Relaxed structures: Pnma GdAlO3(001) on Pm-3m Rb3AuO(110)

1 cell of GdAlO3(001) on 1 of Rb3AuO(110), with [100] along [001]; the film is strained by +4.3% and +3.5% in the plane and −2.2% along its normal. The learned potential PET-MAD placed the film on the substrate, for up to three pairs of terminations. DFT then relaxed up to 6 Å on each side of the interface, with the rest of the substrate held and the rest of the film rigid, and the same atoms of each slab alone.

The interface (14 Al, 6 Au, 14 Gd, 48 O and 18 Rb atoms), relaxed in r2SCAN+rVV10:
100
Lattice="5.4624 0 0 0 7.7249 0 0 0 53.76" pbc="T T F"
Rb 2.733 2.153 6.545
O 2.725 0.12 8.008
Rb 0.003 7.263 7.957
Au 5.462 3.554 8.306
Rb 2.731 5.566 9.722
Rb 2.735 1.661 10.225
Au 0 0 11.883
Rb 0 3.862 11.883
O 2.731 3.862 11.883
Rb 2.731 1.931 13.814
Rb 2.731 5.794 13.814
Rb 0 0 15.745
O 2.731 0 15.745
Au 0 3.862 15.745
Rb 2.731 1.931 17.676
Rb 2.731 5.794 17.676
Au 0 0 19.607
Rb 0 3.862 19.607
O 2.731 3.862 19.607
Rb 2.731 1.931 21.539
Rb 2.731 5.794 21.539
Rb 0 0 23.47
O 2.731 0 23.47
Au 0 3.862 23.47
Rb 2.744 5.753 25.301
Rb 2.709 1.817 25.524
Au 5.379 7.66 26.749
Rb 0.111 3.84 28.163
Rb 2.538 6.861 28.695
O 2.708 4.224 28.832
O 4.884 2.134 30.201
O 4.915 5.842 30.172
Gd 3.54 3.978 30.791
O 0.989 0.127 31.021
Al 0.878 2.061 31.285
Al 0.857 5.874 31.304
Gd 4.168 0.155 31.351
O 1.084 3.972 31.484
O 2.609 6.122 32.032
O 2.61 1.845 32.066
O 5.329 1.762 32.776
O 5.324 6.199 32.774
O 3.823 3.986 33.313
Gd 1.334 0.119 33.57
Al 3.681 2.135 33.658
Al 3.683 5.837 33.651
Gd 0.644 3.977 33.787
O 3.573 0.118 33.957
O 2.092 2.372 34.721
O 2.09 5.596 34.713
O 4.795 2.398 35.199
O 4.795 5.568 35.199
O 0.833 0.122 35.775
Gd 3.397 3.983 36.105
Al 0.942 2.053 36.209
Al 0.943 5.915 36.209
Gd 3.952 0.121 36.314
O 1.052 3.984 36.644
O 2.498 1.663 37.306
O 2.498 6.306 37.306
O 5.229 1.663 37.662
O 5.228 6.306 37.661
O 3.784 3.984 38.324
Gd 1.22 0.121 38.654
Al 3.674 2.052 38.759
Al 3.674 5.915 38.759
Gd 0.665 3.983 38.863
O 3.564 0.122 39.193
O 2.119 2.443 39.855
O 2.119 5.525 39.856
O 4.849 2.443 40.212
O 4.851 5.524 40.21
O 0.833 0.122 40.874
Gd 3.397 3.983 41.204
Al 0.942 2.053 41.308
Al 0.943 5.915 41.308
Gd 3.952 0.121 41.413
O 1.052 3.984 41.743
O 2.564 1.671 42.307
O 2.564 6.297 42.307
O 5.249 1.677 42.792
O 5.249 6.29 42.791
O 3.82 3.983 43.428
Gd 1.232 0.121 43.713
Al 3.66 2.043 43.836
Al 3.661 5.923 43.836
Gd 0.575 3.982 43.967
O 3.483 0.121 44.28
O 2.017 2.351 44.703
O 2.018 5.612 44.703
O 4.776 2.359 45.41
O 4.778 5.605 45.407
O 0.672 0.121 46.088
Al 1.058 2.081 46.228
Al 1.058 5.885 46.227
Gd 3.286 3.987 46.369
Gd 3.709 0.125 46.467
O 1.024 3.982 46.538
O 2.598 1.889 47.196
O 2.599 6.079 47.194

The strained slab of Pnma GdAlO3(001) alone (14 Al, 14 Gd and 42 O atoms), relaxed in r2SCAN+rVV10:
70
Lattice="5.4624 0 0 0 7.7249 0 0 0 30.24" pbc="T T F"
O 4.753 2.208 6.627
O 4.752 5.775 6.627
O 0.866 0.13 7.328
Gd 3.628 3.992 7.38
Gd 4.034 0.129 7.473
Al 0.809 2.038 7.612
Al 0.809 5.946 7.612
O 1.171 3.992 7.735
O 2.542 1.786 8.446
O 2.542 6.197 8.446
O 5.307 1.795 9.131
O 5.307 6.189 9.131
O 3.821 3.992 9.609
Gd 1.285 0.129 9.9
Al 3.677 2.071 10.025
Al 3.677 5.913 10.025
Gd 0.658 3.992 10.132
O 3.551 0.129 10.377
O 2.096 2.401 11.082
O 2.096 5.583 11.082
O 4.794 2.424 11.546
O 4.794 5.56 11.546
O 0.825 0.13 12.135
Gd 3.389 3.991 12.466
Al 0.935 2.061 12.57
Al 0.935 5.923 12.569
Gd 3.944 0.129 12.675
O 1.045 3.992 13.005
O 2.491 1.671 13.667
O 2.49 6.314 13.667
O 5.222 1.671 14.023
O 5.221 6.314 14.022
O 3.776 3.992 14.685
Gd 1.212 0.129 15.015
Al 3.666 2.06 15.12
Al 3.666 5.923 15.12
Gd 0.658 3.991 15.224
O 3.557 0.13 15.554
O 2.111 2.451 16.216
O 2.112 5.533 16.217
O 4.842 2.451 16.573
O 4.843 5.532 16.571
O 0.825 0.13 17.235
Gd 3.389 3.991 17.565
Al 0.935 2.061 17.669
Al 0.935 5.923 17.669
Gd 3.944 0.129 17.774
O 1.045 3.992 18.104
O 2.556 1.679 18.668
O 2.556 6.305 18.668
O 5.242 1.686 19.153
O 5.242 6.298 19.152
O 3.812 3.991 19.789
Gd 1.224 0.129 20.074
Al 3.652 2.051 20.197
Al 3.653 5.931 20.197
Gd 0.568 3.99 20.328
O 3.475 0.129 20.641
O 2.01 2.36 21.064
O 2.01 5.62 21.064
O 4.768 2.367 21.771
O 4.771 5.613 21.768
O 0.665 0.129 22.449
Al 1.051 2.089 22.589
Al 1.05 5.893 22.588
Gd 3.279 3.995 22.73
Gd 3.702 0.134 22.828
O 1.017 3.99 22.899
O 2.59 1.897 23.557
O 2.591 6.087 23.554

The interface (14 Al, 6 Au, 14 Gd, 48 O and 18 Rb atoms), relaxed in r2SCAN+rVV10:
100
Lattice="5.4624 0 0 0 7.7249 0 0 0 53.76" pbc="T T F"
Rb 2.733 2.153 6.617
Rb 0.003 7.263 8.029
O 2.725 0.12 8.08
Au 5.462 3.554 8.378
Rb 2.731 5.566 9.793
Rb 2.735 1.661 10.296
Au 0 0 11.954
Rb 0 3.862 11.954
O 2.731 3.862 11.954
Rb 2.731 1.931 13.886
Rb 2.731 5.794 13.886
Rb 0 0 15.817
O 2.731 0 15.817
Au 0 3.862 15.817
Rb 2.731 1.931 17.748
Rb 2.731 5.794 17.748
Au 0 0 19.679
Rb 0 3.862 19.679
O 2.731 3.862 19.679
Rb 2.731 1.931 21.611
Rb 2.731 5.794 21.611
Rb 0 0 23.542
O 2.731 0 23.542
Au 0 3.862 23.542
Rb 2.454 5.661 25.339
Rb 2.928 1.955 25.482
Au 0.565 0.327 26.841
Rb 5.191 3.583 27.466
O 2.479 3.998 27.677
Rb 3.771 6.7 28.438
O 3.303 1.547 29.685
O 1.125 5.893 29.66
Gd 2.192 3.794 29.761
O 4.461 4.032 30.244
Gd 1.784 0.122 30.72
Al 4.532 2.192 30.734
O 0.819 2.126 30.822
Al 5.291 5.519 31.006
O 5.035 7.313 31.192
O 1.197 4.97 32.034
O 3.935 2.048 32.414
O 4.013 5.327 32.489
O 2.348 7.675 32.888
Gd 5.336 3.64 33.378
Al 2.38 5.37 33.365
Gd 4.732 7.428 33.411
Al 2.473 1.716 33.541
O 2.216 3.522 33.868
O 0.75 1.382 34.424
O 0.747 5.874 34.498
O 3.419 5.884 34.913
O 3.505 1.301 34.956
O 4.942 3.609 35.546
Gd 2.045 7.47 35.876
Al 5.053 1.676 35.98
Al 5.052 5.539 35.98
Gd 2.599 3.607 36.085
O 5.162 7.471 36.415
O 1.145 2.067 37.078
O 1.146 5.15 37.077
O 3.876 2.068 37.432
O 3.877 5.149 37.433
O 2.431 7.471 38.095
Gd 5.33 3.607 38.425
Al 2.321 1.677 38.53
Al 2.321 5.539 38.53
Gd 4.775 7.469 38.635
O 2.212 3.609 38.964
O 0.767 1.286 39.627
O 0.766 5.929 39.626
O 3.498 1.286 39.981
O 3.497 5.93 39.984
O 4.942 3.609 40.645
Gd 2.045 7.47 40.975
Al 5.053 1.676 41.079
Al 5.052 5.539 41.08
Gd 2.599 3.607 41.184
O 5.162 7.471 41.514
O 1.173 2.067 42.115
O 1.196 5.176 42.13
O 3.894 5.142 42.53
O 3.915 2.055 42.642
O 2.481 7.564 43.117
Al 2.249 1.657 43.563
Al 2.305 5.593 43.584
Gd 5.325 3.656 43.664
Gd 4.792 7.444 43.679
O 2.163 3.517 44.143
O 0.698 1.27 44.631
O 0.82 5.889 44.643
O 3.493 6.09 44.862
O 3.524 1.286 45.556
O 4.84 3.79 45.912
Al 5.227 1.26 46.216
Al 4.49 5.543 46.229
Gd 2.461 3.261 46.328
Gd 2.007 7.189 46.26
O 5.215 7.159 46.653
O 1.183 1.673 47.171
O 2.922 5.325 47.169

The strained slab of Pnma GdAlO3(001) alone (14 Al, 14 Gd and 42 O atoms), relaxed in r2SCAN+rVV10:
70
Lattice="5.4624 0 0 0 7.7249 0 0 0 30.72" pbc="T T F"
O 3.616 1.79 6.57
O 1.777 5.824 6.708
O 4.984 3.963 7.226
Gd 2.642 0.061 7.513
Al 4.987 2.157 7.588
Gd 2.665 3.881 7.624
Al 0.213 5.596 7.576
O 4.9 7.185 7.863
O 1.19 1.997 8.269
O 1.085 5.091 9.03
O 3.96 2.006 9.15
O 3.751 5.121 9.25
O 2.465 7.538 9.779
Gd 5.277 3.619 10.192
Gd 4.805 7.378 10.204
Al 2.387 1.667 10.295
Al 2.315 5.481 10.301
O 2.161 3.486 10.697
O 0.733 1.291 11.244
O 0.76 5.896 11.386
O 3.497 1.301 11.739
O 3.465 5.869 11.745
O 4.945 3.594 12.377
Gd 2.047 7.455 12.708
Al 5.055 1.662 12.811
Al 5.054 5.525 12.812
Gd 2.601 3.593 12.916
O 5.164 7.456 13.246
O 1.147 2.053 13.909
O 1.148 5.135 13.908
O 3.878 2.053 14.263
O 3.879 5.135 14.265
O 2.433 7.456 14.927
Gd 5.332 3.593 15.257
Al 2.324 1.662 15.361
Al 2.323 5.524 15.361
Gd 4.777 7.455 15.466
O 2.214 3.594 15.796
O 0.769 1.272 16.459
O 0.768 5.915 16.457
O 3.501 1.271 16.812
O 3.499 5.915 16.815
O 4.945 3.594 17.476
Gd 2.047 7.455 17.807
Al 5.055 1.662 17.91
Al 5.054 5.525 17.911
Gd 2.601 3.593 18.015
O 5.164 7.456 18.345
O 1.175 2.052 18.947
O 1.198 5.162 18.961
O 3.896 5.127 19.361
O 3.917 2.04 19.473
O 2.483 7.55 19.948
Al 2.252 1.642 20.395
Al 2.308 5.578 20.415
Gd 5.327 3.642 20.496
Gd 4.794 7.43 20.511
O 2.166 3.503 20.974
O 0.7 1.256 21.462
O 0.822 5.875 21.474
O 3.495 6.075 21.694
O 3.526 1.271 22.387
O 4.842 3.776 22.743
Al 5.229 1.245 23.047
Al 4.492 5.528 23.06
Gd 2.01 7.174 23.091
Gd 2.463 3.246 23.16
O 5.217 7.144 23.484
O 1.186 1.658 24.003
O 2.924 5.31 24
